Relaxed structures from a DFT study of Zr on S's site in free-standing monolayer 1T-ZrS2

They can include metastable forms and reference structures, such as a clean host or a free molecule. Learned potentials proposed many of the starting structures, and made any amorphous part.

A slab (S127Zr65, charge +1, net moment 1 μB), relaxed in r2SCAN+rVV10:
192
Lattice="29.4268 0 0 -14.7134 25.4843 0 0 0 19" pbc="T T F"
S 27.454 1.058 7.747
S -0.063 4.365 7.748
S 4.006 4.475 7.798
S 14.68 22.962 7.798
S 5.582 1.038 8.022
S 25.617 4.324 7.963
S 1.904 7.522 8.03
S -10.982 23.317 8.023
S 10.99 23.26 8.029
S 23.805 1.089 8.055
S 7.473 4.303 8.136
S -1.914 7.51 8.056
S 16.563 20.046 8.137
S 9.239 1.069 8.208
S 20.184 1.076 8.225
S 22.032 4.269 8.21
S 5.617 7.534 8.153
S 23.872 7.455 8.211
S -3.714 10.652 8.227
S -0.007 10.678 8.166
S 3.736 10.674 8.212
S 12.837 20.038 8.154
S -9.181 20.134 8.209
S 9.177 20.097 8.212
S -7.324 23.342 8.179
S 7.302 23.337 8.165
S 12.886 1.07 8.296
S 16.539 1.073 8.3
S 1.684 1.151 8.255
S 11.082 4.269 8.28
S 14.728 4.261 8.329
S 18.379 4.263 8.303
S 12.905 7.447 8.342
S 20.214 7.443 8.309
S 9.259 7.476 8.276
S 22.05 10.622 8.304
S 7.408 10.651 8.296
S -5.534 13.81 8.301
S -1.851 13.828 8.271
S 1.849 13.833 8.268
S 5.546 13.816 8.305
S 9.217 13.792 8.339
S 16.556 13.771 8.344
S 20.227 13.785 8.33
S 11.032 16.929 8.297
S 14.708 16.913 8.277
S 18.396 16.938 8.281
S -7.358 16.975 8.298
S -3.686 16.992 8.303
S -0.004 16.999 8.302
S 3.68 16.988 8.303
S 7.361 16.959 8.305
S -5.512 20.165 8.276
S -1.842 20.177 8.303
S 1.829 20.173 8.302
S 5.498 20.152 8.267
S -3.667 23.36 8.276
S -0.006 23.366 8.302
S 3.651 23.359 8.27
S 16.558 7.439 8.354
S 11.067 10.626 8.354
S 14.727 10.611 8.369
S 18.39 10.611 8.354
S 12.884 13.773 8.354
Zr 2.012 3.56 8.86
Zr 14.476 25.147 8.859
Zr 27.476 3.25 9.096
Zr -0.005 6.462 9.334
Zr 10.954 25.443 9.334
Zr 5.526 3.18 9.422
Zr -12.865 22.294 9.423
Zr 3.787 6.489 9.505
Zr 1.853 9.603 9.54
Zr 12.827 22.146 9.505
Zr 9.163 22.264 9.54
Zr -10.999 25.463 9.459
Zr 7.353 0.008 9.56
Zr 23.872 3.171 9.573
Zr -3.684 6.41 9.573
Zr 7.395 6.368 9.637
Zr -1.84 9.596 9.585
Zr 14.736 19.082 9.638
Zr -9.205 22.298 9.561
Zr 7.322 25.465 9.584
Zr 11.029 0.003 9.713
Zr 14.703 0.003 9.747
Zr 9.182 3.186 9.656
Zr 12.864 3.186 9.748
Zr 20.211 3.187 9.692
Zr 11.052 6.369 9.743
Zr 22.068 6.373 9.692
Zr -5.529 9.573 9.693
Zr 5.567 9.604 9.694
Zr -3.684 12.759 9.713
Zr 0.001 12.77 9.682
Zr 3.684 12.763 9.705
Zr -5.525 15.935 9.749
Zr -1.847 15.941 9.736
Zr 1.835 15.94 9.737
Zr 16.563 15.914 9.745
Zr 11.019 19.047 9.694
Zr -11.042 19.125 9.657
Zr -7.362 19.117 9.714
Zr -3.688 19.121 9.738
Zr -0.011 19.12 9.748
Zr 3.666 19.111 9.737
Zr 7.341 19.098 9.704
Zr -5.526 22.304 9.696
Zr -1.851 22.304 9.737
Zr 1.824 22.299 9.735
Zr 5.494 22.284 9.681
Zr 3.661 25.481 9.711
Zr 16.541 3.184 9.762
Zr 14.72 6.367 9.792
Zr 18.393 6.371 9.775
Zr 9.22 9.555 9.771
Zr 12.886 9.553 9.808
Zr 16.558 9.554 9.811
Zr 20.231 9.556 9.776
Zr 11.05 12.734 9.808
Zr 14.723 12.734 9.809
Zr 18.398 12.738 9.794
Zr -7.361 12.753 9.764
Zr 7.375 12.752 9.772
Zr -9.202 15.937 9.75
Zr 5.516 15.929 9.752
Zr 9.197 15.907 9.772
Zr 12.887 15.908 9.771
S 3.543 2.298 10.711
S 1.8 5.202 10.704
S -13.093 24.453 10.71
S 12.948 24.511 10.703
S 25.927 2.114 10.754
S -1.741 5.159 10.754
Zr 1.243 1.405 10.863
S 0.019 8.417 10.931
S 9.273 24.445 10.931
S 7.279 2.139 10.993
S 5.48 5.303 10.957
S 23.987 5.264 11.033
S 3.649 8.473 11.024
S -11.088 21.297 10.994
S 11.039 21.274 11.024
S 14.7 21.273 10.957
S -9.283 24.473 10.995
S 11.005 2.127 11.145
S 22.141 2.099 11.054
S 9.163 5.297 11.126
S -3.621 8.446 11.055
S 7.341 8.477 11.137
S -1.823 11.639 11.101
S 1.831 11.636 11.086
S -9.214 18.076 11.147
S 12.882 18.073 11.138
S 16.547 18.086 11.128
S -7.413 21.279 11.096
S 7.391 21.267 11.085
S 5.562 24.429 11.099
S -5.582 24.451 11.095
S 14.716 2.119 11.194
S 18.427 2.113 11.163
S 12.866 5.299 11.207
S 16.571 5.295 11.219
S 20.277 5.284 11.161
S 11.032 8.476 11.219
S 14.724 8.482 11.247
S 18.419 8.478 11.23
S 22.115 8.467 11.162
S -5.491 11.655 11.164
S 5.5 11.675 11.168
S 9.19 11.676 11.224
S 16.569 11.677 11.248
S 20.253 11.671 11.22
S -0.003 14.848 11.161
S -7.351 14.866 11.196
S -3.675 14.855 11.175
S 3.669 14.857 11.176
S 7.348 14.871 11.211
S 11.036 14.873 11.224
S 14.727 14.878 11.22
S 18.397 14.878 11.208
S -5.533 18.065 11.175
S -1.849 18.053 11.184
S 1.837 18.053 11.184
S 5.521 18.064 11.175
S 9.192 18.069 11.168
S -0.006 21.245 11.183
S 3.693 21.249 11.16
S -3.705 21.253 11.165
S -1.859 24.43 11.174
S 1.85 24.425 11.173
S 12.883 11.675 11.253

A slab (S71Zr37, net moment 2 μB), relaxed in rev-vdW-DF2:
108
Lattice="21.9866 0 0 -10.9933 19.041 0 0 0 19" pbc="T T F"
S 19.7 1.236 7.534
S -0.014 4.27 7.843
S 11.06 16.45 7.861
S 18.034 4.4 7.999
S -1.924 7.472 8.104
S 16.336 1.126 8.204
S 3.913 4.323 8.159
S 1.938 7.453 8.158
S 0.027 10.612 8.204
S -7.269 16.889 8.185
S 7.417 16.925 8.192
S 16.377 7.42 8.322
S -3.715 10.579 8.264
S 3.759 10.593 8.33
S 12.836 13.593 8.317
S -5.492 13.702 8.273
S 5.577 13.734 8.341
S -1.814 13.768 8.273
S 1.889 13.779 8.293
S -3.621 16.946 8.296
S 3.68 16.967 8.3
Zr 10.488 18.779 8.287
S 1.673 0.907 8.361
S 5.544 1.069 8.352
S 12.787 1.106 8.427
S 14.539 4.266 8.392
S 5.571 7.419 8.422
S 14.603 10.512 8.382
S 9.18 13.651 8.353
S 0.025 16.977 8.354
S 9.177 1.105 8.453
S 7.326 4.22 8.526
S 10.942 4.254 8.539
S 12.751 7.394 8.501
S 10.966 10.529 8.496
S 7.376 10.567 8.474
S 9.144 7.39 8.558
Zr 19.919 3.332 9.021
Zr 1.913 3.365 9.166
Zr -0.023 6.412 9.406
Zr 18.221 0.086 9.465
Zr -1.825 9.546 9.629
Zr -9.073 15.795 9.607
Zr 9.234 15.779 9.645
Zr 16.388 3.212 9.731
Zr -3.707 6.428 9.675
Zr 1.84 9.551 9.656
Zr -3.642 12.68 9.727
Zr 0.022 12.709 9.704
Zr -5.433 15.812 9.687
Zr 5.542 15.888 9.689
Zr -7.23 18.906 9.733
Zr 14.624 0.01 9.805
Zr 3.683 6.405 9.765
Zr 16.472 9.538 9.791
Zr -7.31 12.663 9.799
Zr 3.686 12.715 9.769
Zr -1.794 15.86 9.759
Zr 1.858 15.875 9.762
Zr -3.666 19.009 9.811
Zr 10.977 0.003 9.892
Zr 5.384 3.112 9.894
Zr 12.761 3.184 9.943
Zr 14.629 6.363 9.892
Zr 5.515 9.534 9.89
Zr 12.819 9.503 9.948
Zr 7.35 12.691 9.912
Zr 11.028 12.656 9.895
Zr 9.084 3.156 9.999
Zr 7.302 6.313 9.987
Zr 10.963 6.335 10.026
Zr 9.156 9.505 10.008
S 9.605 18.441 10.588
Zr 0.888 0.787 10.802
S 18.552 2.193 10.831
S -1.782 5.13 10.795
S 1.67 5.148 10.889
S 3.256 2.09 11.019
S -0.014 8.37 11.016
S -1.796 11.603 11.142
S 5.65 18.065 11.104
S 16.566 5.279 11.206
S -3.593 8.445 11.163
S 3.575 8.452 11.231
S -5.439 11.629 11.239
S 1.833 11.619 11.17
S -7.297 14.803 11.159
S -3.657 14.785 11.185
S 0.03 14.789 11.208
S 3.735 14.855 11.19
S 7.409 14.94 11.197
S 11.017 14.919 11.164
S -8.968 17.742 11.246
S -5.497 17.907 11.242
S 14.739 2.119 11.286
S 5.348 5.267 11.324
S 14.709 8.468 11.336
S 5.471 11.673 11.31
S 12.865 11.669 11.348
S -1.848 17.928 11.282
S 1.878 17.96 11.277
S 7.227 2.048 11.357
S 10.991 2.076 11.399
S 12.855 5.284 11.413
S 7.271 8.47 11.414
S 9.173 11.686 11.391
S 9.108 5.269 11.466
S 11.002 8.478 11.456

A slab (S127Zr65, net moment 2 μB), relaxed in r2SCAN+rVV10:
192
Lattice="29.4268 0 0 -14.7134 25.4843 0 0 0 19" pbc="T T F"
S 27.117 1.249 7.501
S -0.038 4.316 7.8
S 14.778 22.922 7.815
S 25.496 4.391 7.986
S 3.912 4.329 8.108
S -1.933 7.519 8.087
S 1.925 7.495 8.126
S -10.952 23.308 8.146
S 23.749 1.119 8.189
S 0.009 10.672 8.223
S 11.088 23.349 8.157
Zr 14.231 25.274 8.219
S 1.711 0.93 8.268
S 5.573 1.053 8.323
S 23.801 7.474 8.299
S 3.753 10.648 8.339
S -3.74 10.655 8.286
S -1.841 13.828 8.327
S 16.583 20.019 8.267
S -9.151 20.105 8.286
S 12.883 20.084 8.307
S -7.287 23.362 8.325
S 7.34 23.383 8.34
S 20.18 1.095 8.444
S 21.96 4.288 8.367
S 5.59 7.45 8.388
S 22.005 10.616 8.416
S -5.545 13.798 8.376
S 1.879 13.834 8.352
S 5.572 13.814 8.438
S 20.2 13.759 8.446
S -7.352 16.946 8.373
S 14.703 16.926 8.446
S 18.389 16.896 8.391
S -3.666 16.991 8.373
S 0.028 17.013 8.39
S 3.719 17.008 8.416
S 9.232 20.149 8.365
S -5.477 20.169 8.368
S -1.807 20.199 8.423
S 1.866 20.203 8.438
S 5.542 20.187 8.418
S 9.234 1.084 8.484
S 16.536 1.09 8.545
S 7.358 4.225 8.501
S 18.341 4.264 8.539
S 20.158 7.442 8.488
S 7.403 10.616 8.497
S 18.344 10.596 8.535
S 9.226 13.794 8.524
S 16.526 13.757 8.516
S 7.398 16.986 8.454
S 11.057 16.969 8.476
S -3.638 23.391 8.455
S 0.018 23.395 8.494
S 3.677 23.392 8.463
S 12.88 1.087 8.558
S 11.022 4.249 8.596
S 14.689 4.257 8.61
S 9.202 7.419 8.569
S 12.853 7.422 8.627
S 16.509 7.427 8.597
S 11.038 10.6 8.595
S 14.687 10.594 8.599
S 12.871 13.774 8.554
Zr 27.402 3.321 9.035
Zr 1.889 3.381 9.106
Zr 25.668 0.08 9.414
Zr -0.027 6.436 9.371
Zr -12.783 22.249 9.542
Zr -3.714 6.446 9.617
Zr -1.846 9.592 9.621
Zr 1.833 9.584 9.64
Zr 12.95 22.242 9.576
Zr 23.836 3.227 9.676
Zr 3.688 6.422 9.695
Zr 0.008 12.764 9.741
Zr -11.003 19.074 9.749
Zr -9.133 22.247 9.669
Zr 9.235 22.321 9.688
Zr -10.975 25.36 9.678
Zr 22.048 0.014 9.796
Zr 5.375 3.11 9.828
Zr 22.044 6.397 9.848
Zr 23.889 9.584 9.78
Zr -3.672 12.752 9.774
Zr 3.684 12.753 9.814
Zr -5.5 15.917 9.819
Zr -1.821 15.933 9.803
Zr 1.858 15.939 9.826
Zr -7.324 19.083 9.78
Zr -3.654 19.105 9.826
Zr 14.755 19.088 9.804
Zr -5.485 22.284 9.826
Zr 5.537 22.308 9.848
Zr -7.369 25.458 9.809
Zr 18.383 0.006 9.937
Zr 20.197 3.201 9.917
Zr 7.32 6.322 9.938
Zr 5.525 9.566 9.864
Zr 20.215 9.56 9.939
Zr -7.357 12.744 9.864
Zr 7.36 12.748 9.941
Zr -9.183 15.91 9.85
Zr 5.532 15.94 9.881
Zr 9.207 15.932 9.934
Zr 16.564 15.903 9.902
Zr 0.021 19.119 9.859
Zr 3.697 19.124 9.871
Zr 7.378 19.132 9.852
Zr 11.058 19.114 9.865
Zr -1.822 22.3 9.902
Zr 1.854 22.304 9.915
Zr 14.706 0.001 9.988
Zr 9.119 3.161 9.983
Zr 12.835 3.176 10.042
Zr 16.526 3.186 10.025
Zr 11.003 6.348 10.049
Zr 18.37 6.375 10.002
Zr 9.177 9.536 10.016
Zr 16.535 9.551 10.035
Zr 11.03 12.735 10.013
Zr 14.705 12.732 10.012
Zr 18.39 12.73 9.952
Zr 12.884 15.924 9.952
Zr -3.691 25.481 9.963
Zr 14.689 6.362 10.068
Zr 12.853 9.544 10.063
S 13.309 24.857 10.508
Zr 0.88 0.827 10.703
S 25.964 2.186 10.802
S -1.795 5.165 10.764
S 1.681 5.18 10.829
S 3.254 2.104 10.944
S -0.024 8.399 10.982
S 23.991 5.302 11.143
S -3.626 8.464 11.12
S -11.027 21.228 11.091
S 14.734 21.337 11.073
S 11.144 21.374 11.136
S -12.717 24.186 11.146
S 9.366 24.514 11.066
S 22.169 2.145 11.241
S 5.354 5.281 11.248
S 3.58 8.458 11.173
S -1.822 11.634 11.153
S 1.811 11.632 11.176
S -3.659 14.848 11.241
S 0.007 14.84 11.235
S -9.175 18.055 11.239
S -7.382 21.219 11.202
S 7.459 21.306 11.231
S -9.223 24.348 11.192
S 7.224 2.065 11.308
S 22.12 8.496 11.299
S -5.479 11.667 11.252
S 5.468 11.672 11.313
S -7.329 14.865 11.289
S 3.671 14.859 11.281
S 18.417 14.885 11.345
S -5.51 18.043 11.252
S -1.829 18.033 11.275
S 1.857 18.044 11.293
S 5.551 18.08 11.311
S 9.225 18.109 11.322
S 12.911 18.113 11.312
S 16.583 18.09 11.265
S -3.689 21.212 11.297
S 0.013 21.218 11.333
S 3.73 21.246 11.321
S -5.569 24.377 11.306
S 5.589 24.434 11.304
S 10.984 2.09 11.434
S 18.429 2.118 11.403
S 9.108 5.282 11.438
S 20.28 5.314 11.366
S 7.275 8.479 11.375
S 18.419 8.501 11.436
S 9.159 11.69 11.429
S 16.569 11.696 11.443
S 20.263 11.689 11.361
S 7.348 14.888 11.362
S 11.034 14.899 11.407
S 14.734 14.898 11.399
S -1.849 24.389 11.391
S 1.865 24.407 11.391
S 14.709 2.103 11.461
S 12.841 5.293 11.499
S 16.563 5.304 11.474
S 10.993 8.487 11.486
S 14.708 8.496 11.497
S 12.865 11.695 11.472

A slab (S71Zr37, charge -1, net moment 1 μB), relaxed in rev-vdW-DF2:
108
Lattice="21.9866 0 0 -10.9933 19.041 0 0 0 19" pbc="T T F"
S 0.001 4.383 7.557
S 20.159 0.999 7.849
S 1.829 0.999 7.85
S 3.787 4.341 7.899
S 18.198 4.341 7.898
S -1.869 7.499 7.99
S 1.869 7.499 7.99
S 10.994 16.768 8.006
S 5.515 1.079 8.06
S 16.472 1.079 8.06
S 7.342 4.251 8.144
S 14.645 4.251 8.144
S 5.53 7.446 8.124
S 16.457 7.447 8.125
S 0 10.614 8.143
S -7.342 16.868 8.112
S 7.342 16.868 8.111
S 9.165 1.082 8.169
S 12.821 1.082 8.169
S 10.993 4.255 8.199
S 9.168 7.422 8.222
S 12.819 7.422 8.222
S -3.686 10.595 8.173
S 3.686 10.595 8.172
S 7.346 10.579 8.222
S 14.641 10.579 8.223
S -5.506 13.734 8.194
S 5.506 13.734 8.193
S 9.175 13.723 8.216
S 12.813 13.723 8.217
S -1.836 13.759 8.19
S 1.836 13.759 8.19
S -3.661 16.932 8.155
S 0 16.939 8.183
S 3.661 16.932 8.154
S 10.994 10.573 8.257
Zr -1.776 3.259 9
Zr 1.775 3.259 9.003
Zr 10.994 18.879 9.19
Zr -0.001 6.303 9.334
Zr 3.653 0.045 9.435
Zr 18.333 0.045 9.435
Zr 5.425 3.211 9.53
Zr 16.56 3.211 9.531
Zr -3.595 6.327 9.48
Zr 3.596 6.327 9.48
Zr 7.312 0.031 9.592
Zr 10.993 0.029 9.631
Zr 14.673 0.03 9.59
Zr 9.135 3.2 9.641
Zr 12.85 3.2 9.641
Zr 7.28 6.345 9.621
Zr 14.707 6.346 9.622
Zr -5.453 9.478 9.648
Zr -1.812 9.478 9.564
Zr 1.812 9.478 9.563
Zr 5.453 9.478 9.647
Zr -3.652 12.682 9.65
Zr 0 12.679 9.645
Zr 3.652 12.681 9.649
Zr -9.119 15.828 9.631
Zr 9.119 15.829 9.631
Zr -5.49 15.881 9.59
Zr -1.831 15.875 9.63
Zr 1.831 15.875 9.63
Zr 5.49 15.881 9.588
Zr 10.993 6.341 9.675
Zr 9.152 9.499 9.699
Zr 12.835 9.499 9.7
Zr -7.306 12.652 9.668
Zr 7.306 12.652 9.666
Zr 10.993 12.677 9.706
S 3.409 2.18 10.797
S 18.578 2.18 10.796
S -1.796 5.152 10.857
S 1.796 5.154 10.858
S -9.264 18.111 10.874
S 9.264 18.112 10.874
S 7.245 2.139 11.03
S 14.741 2.139 11.03
S 5.418 5.269 11.017
S 16.569 5.269 11.017
S 0 8.325 10.97
S -3.613 8.413 11.042
S 3.614 8.414 11.042
S -5.577 18.046 10.986
S 5.576 18.046 10.985
S 10.993 2.128 11.081
S 9.13 5.285 11.102
S 12.856 5.285 11.103
S 7.29 8.436 11.115
S 14.697 8.436 11.116
S -5.481 11.633 11.114
S -1.823 11.605 11.073
S 1.823 11.605 11.072
S 5.481 11.633 11.113
S 9.145 11.64 11.147
S 12.842 11.64 11.148
S -3.679 14.835 11.076
S 0 14.828 11.086
S 3.68 14.835 11.075
S -7.326 14.854 11.091
S 7.326 14.853 11.09
S 10.993 14.854 11.091
S -1.86 18.013 11.062
S 1.861 18.013 11.061
S 10.993 8.454 11.153
Zr 0.001 3.601 11.443

A slab (S127Zr65, charge -1, net moment 1 μB), relaxed in r2SCAN+rVV10:
192
Lattice="29.4268 0 0 -14.7134 25.4843 0 0 0 19" pbc="T T F"
S 0 4.394 7.567
S 1.827 0.985 7.88
S 27.6 0.985 7.88
S 3.787 4.349 7.894
S 25.639 4.349 7.894
S -1.866 7.53 7.995
S 1.866 7.53 7.994
S 5.53 1.062 8.064
S 23.897 1.063 8.063
S 7.369 4.264 8.13
S 22.057 4.264 8.13
S 5.533 7.476 8.123
S 23.894 7.476 8.124
S 14.713 23.229 8.065
S -11.048 23.3 8.139
S 11.048 23.3 8.138
S 9.203 1.071 8.181
S 12.876 1.072 8.231
S 16.551 1.072 8.231
S 20.224 1.071 8.181
S 11.038 4.261 8.218
S 14.713 4.259 8.244
S 18.389 4.261 8.218
S 9.203 7.452 8.217
S 20.224 7.452 8.217
S 7.362 10.636 8.243
S 22.064 10.636 8.243
S -3.692 10.651 8.193
S 0 10.664 8.168
S 3.692 10.651 8.193
S -9.204 20.148 8.243
S 9.204 20.148 8.243
S -7.352 23.349 8.182
S 7.352 23.349 8.182
S -3.676 23.362 8.231
S 0 23.366 8.247
S 3.676 23.362 8.231
S 12.876 7.447 8.262
S 16.551 7.447 8.262
S 11.039 10.63 8.281
S 14.713 10.627 8.295
S 18.388 10.63 8.281
S -5.522 13.813 8.269
S -1.843 13.821 8.253
S 1.843 13.821 8.253
S 5.521 13.813 8.269
S 9.203 13.809 8.293
S 12.876 13.806 8.314
S 16.55 13.806 8.314
S 20.224 13.809 8.294
S -7.363 16.983 8.283
S -3.682 16.992 8.274
S 0 16.996 8.272
S 3.682 16.992 8.274
S 7.363 16.983 8.283
S 11.043 16.979 8.297
S 14.713 16.978 8.312
S 18.383 16.979 8.297
S 12.883 20.145 8.255
S 16.544 20.145 8.255
S -5.52 20.167 8.253
S -1.84 20.176 8.263
S 1.84 20.176 8.263
S 5.52 20.167 8.253
Zr -1.771 3.26 9.008
Zr 1.77 3.26 9.008
Zr 0 6.313 9.339
Zr 14.713 25.366 9.251
Zr 3.664 0.049 9.454
Zr 25.762 0.049 9.454
Zr 5.438 3.225 9.497
Zr 23.988 3.225 9.497
Zr -3.58 6.336 9.467
Zr 3.58 6.336 9.467
Zr 7.334 0.036 9.583
Zr 22.092 0.036 9.582
Zr 9.152 3.211 9.625
Zr 20.275 3.211 9.625
Zr 7.283 6.371 9.591
Zr 22.144 6.371 9.591
Zr -5.468 9.513 9.637
Zr -1.817 9.506 9.563
Zr 1.817 9.506 9.563
Zr 5.468 9.512 9.637
Zr -12.845 22.285 9.645
Zr -9.195 22.324 9.611
Zr 9.195 22.324 9.611
Zr 12.845 22.285 9.645
Zr 11.021 0.023 9.658
Zr 14.713 0.018 9.68
Zr 18.405 0.022 9.658
Zr 12.861 3.2 9.678
Zr 16.566 3.2 9.677
Zr 11.003 6.371 9.674
Zr 14.713 6.371 9.697
Zr 18.424 6.371 9.675
Zr 9.166 9.541 9.684
Zr 12.863 9.545 9.721
Zr 16.563 9.545 9.721
Zr 20.261 9.541 9.684
Zr -7.334 12.715 9.711
Zr -3.664 12.715 9.692
Zr 0 12.718 9.68
Zr 3.664 12.715 9.692
Zr 7.334 12.715 9.711
Zr 11.023 12.728 9.741
Zr 18.404 12.728 9.741
Zr -9.184 15.913 9.737
Zr -5.511 15.916 9.72
Zr -1.838 15.916 9.71
Zr 1.837 15.916 9.71
Zr 5.511 15.916 9.72
Zr 9.184 15.913 9.737
Zr -11.026 19.101 9.708
Zr -7.354 19.119 9.702
Zr -3.678 19.115 9.707
Zr 0 19.115 9.709
Zr 3.678 19.115 9.707
Zr 7.354 19.118 9.702
Zr 11.026 19.101 9.708
Zr 14.713 19.112 9.732
Zr -5.523 22.314 9.664
Zr -1.842 22.312 9.688
Zr 1.842 22.311 9.688
Zr 5.523 22.314 9.663
Zr 14.713 12.728 9.75
Zr 12.873 15.918 9.757
Zr 16.554 15.918 9.757
S 3.456 2.189 10.781
S 25.971 2.189 10.78
S -1.799 5.16 10.839
S 1.799 5.161 10.839
S -12.959 24.548 10.899
S 12.959 24.548 10.899
S 7.266 2.147 11.001
S 22.16 2.147 11.001
S 5.439 5.28 10.98
S 23.988 5.28 10.98
S -3.625 8.431 11.015
S 0 8.356 10.957
S 3.625 8.431 11.015
S -9.272 24.487 10.986
S 9.271 24.487 10.986
S 10.998 2.137 11.088
S 14.713 2.135 11.114
S 18.429 2.137 11.088
S 9.144 5.304 11.072
S 12.857 5.308 11.123
S 16.569 5.308 11.123
S 20.283 5.304 11.072
S 7.312 8.458 11.087
S 11.01 8.481 11.137
S 18.417 8.481 11.137
S 22.114 8.458 11.087
S -5.498 11.648 11.123
S -1.828 11.627 11.086
S 1.828 11.627 11.086
S 5.498 11.648 11.123
S -3.673 14.855 11.147
S 0 14.854 11.14
S 3.673 14.855 11.147
S -5.521 18.065 11.149
S -1.841 18.06 11.148
S 1.841 18.06 11.148
S 5.521 18.065 11.149
S -11.04 21.289 11.101
S -7.382 21.276 11.1
S -3.694 21.262 11.124
S 0 21.257 11.133
S 3.694 21.262 11.124
S 7.382 21.276 11.099
S 11.04 21.289 11.101
S 14.713 21.29 11.101
S -1.854 24.444 11.112
S 1.854 24.444 11.112
S -5.565 24.456 11.07
S 5.566 24.456 11.069
S 14.713 8.484 11.155
S 9.177 11.659 11.156
S 12.867 11.668 11.179
S 16.56 11.668 11.179
S 20.25 11.659 11.156
S -7.348 14.86 11.165
S 7.348 14.86 11.165
S 11.026 14.863 11.186
S 14.713 14.864 11.197
S 18.401 14.863 11.186
S -9.196 18.071 11.159
S 9.196 18.071 11.159
S 12.868 18.071 11.174
S 16.559 18.071 11.174
Zr 0 3.596 11.433

A slab (S71Zr37, charge -2), relaxed in rev-vdW-DF2:
108
Lattice="21.9866 0 0 -10.9933 19.041 0 0 0 19" pbc="T T F"
S 1.97 0.978 7.563
S 20.078 1.081 7.856
S -0.059 4.286 7.856
S 3.803 4.288 7.866
S 11.013 16.778 7.867
S 5.582 1.032 7.99
S 18.242 4.278 8.018
S -7.264 16.865 7.99
S 16.451 1.091 8.115
S 7.372 4.237 8.098
S -1.88 7.422 8.115
S 1.854 7.419 8.06
S 5.514 7.414 8.123
S 9.162 13.731 8.123
S 12.843 13.712 8.098
S -3.636 16.909 8.145
S 7.327 16.899 8.06
S 9.18 1.058 8.164
S 12.819 1.064 8.189
S 11.006 4.238 8.192
S 14.656 4.248 8.198
S 9.179 7.402 8.188
S 12.828 7.403 8.224
S 16.475 7.398 8.198
S -3.673 10.581 8.188
S 0.007 10.58 8.164
S 3.68 10.575 8.172
S 7.342 10.57 8.182
S 11.005 10.564 8.188
S 14.658 10.564 8.192
S -5.488 13.736 8.164
S -1.826 13.747 8.196
S 1.841 13.747 8.194
S 5.507 13.741 8.172
S 0.007 16.922 8.196
S 3.667 16.919 8.164
Zr 0.112 0.028 9.029
Zr 1.864 3.063 9.028
Zr 20.084 3.214 9.259
Zr 3.606 0.034 9.368
Zr 0.044 6.296 9.438
Zr 7.394 19.029 9.438
Zr 5.417 3.12 9.46
Zr 3.656 6.251 9.507
Zr 9.239 15.925 9.507
Zr -9.155 15.964 9.46
Zr 7.268 0.013 9.568
Zr 10.977 -0.001 9.648
Zr 9.092 3.155 9.62
Zr 12.785 3.173 9.645
Zr 16.469 3.154 9.617
Zr 7.298 6.3 9.588
Zr -3.657 6.375 9.617
Zr -1.817 9.508 9.605
Zr 1.848 9.487 9.606
Zr 5.504 9.482 9.632
Zr 9.158 9.522 9.643
Zr -5.517 9.555 9.645
Zr -3.672 12.709 9.647
Zr 0.003 12.69 9.642
Zr 3.689 12.68 9.638
Zr 7.367 12.707 9.631
Zr 11.019 12.745 9.588
Zr -7.347 12.763 9.619
Zr -5.539 15.914 9.568
Zr 1.837 15.867 9.642
Zr 5.534 15.87 9.606
Zr 3.683 19.034 9.605
Zr 10.973 6.347 9.662
Zr 14.654 6.349 9.674
Zr 12.815 9.539 9.662
Zr -1.856 15.881 9.654
S 1.773 5.044 10.816
S 9.343 18.157 10.816
S 18.481 2.131 10.906
S 3.525 2.173 10.868
S -1.766 5.144 10.906
S -9.281 18.076 10.868
S 7.259 2.109 11.037
S 5.446 5.235 10.997
S 0.016 8.364 10.997
S 3.651 8.372 11.027
S -7.358 14.873 11.036
S 7.401 14.867 11.026
S 11.015 14.88 10.997
S 5.591 18.018 10.998
S -5.618 18.053 10.984
S 10.982 2.114 11.096
S 14.699 2.104 11.085
S 9.119 5.271 11.084
S 12.822 5.276 11.119
S 16.527 5.268 11.079
S -3.634 8.433 11.084
S 7.318 8.434 11.078
S 10.99 8.465 11.122
S 14.667 8.472 11.119
S -5.501 11.647 11.095
S -1.827 11.613 11.083
S 1.845 11.599 11.073
S 5.514 11.626 11.077
S 9.181 11.66 11.078
S 12.82 11.682 11.083
S -3.694 14.831 11.076
S 0.012 14.803 11.098
S 3.703 14.817 11.073
S -1.866 17.998 11.077
S 1.855 17.99 11.084
Zr 1.272 1.381 11.437
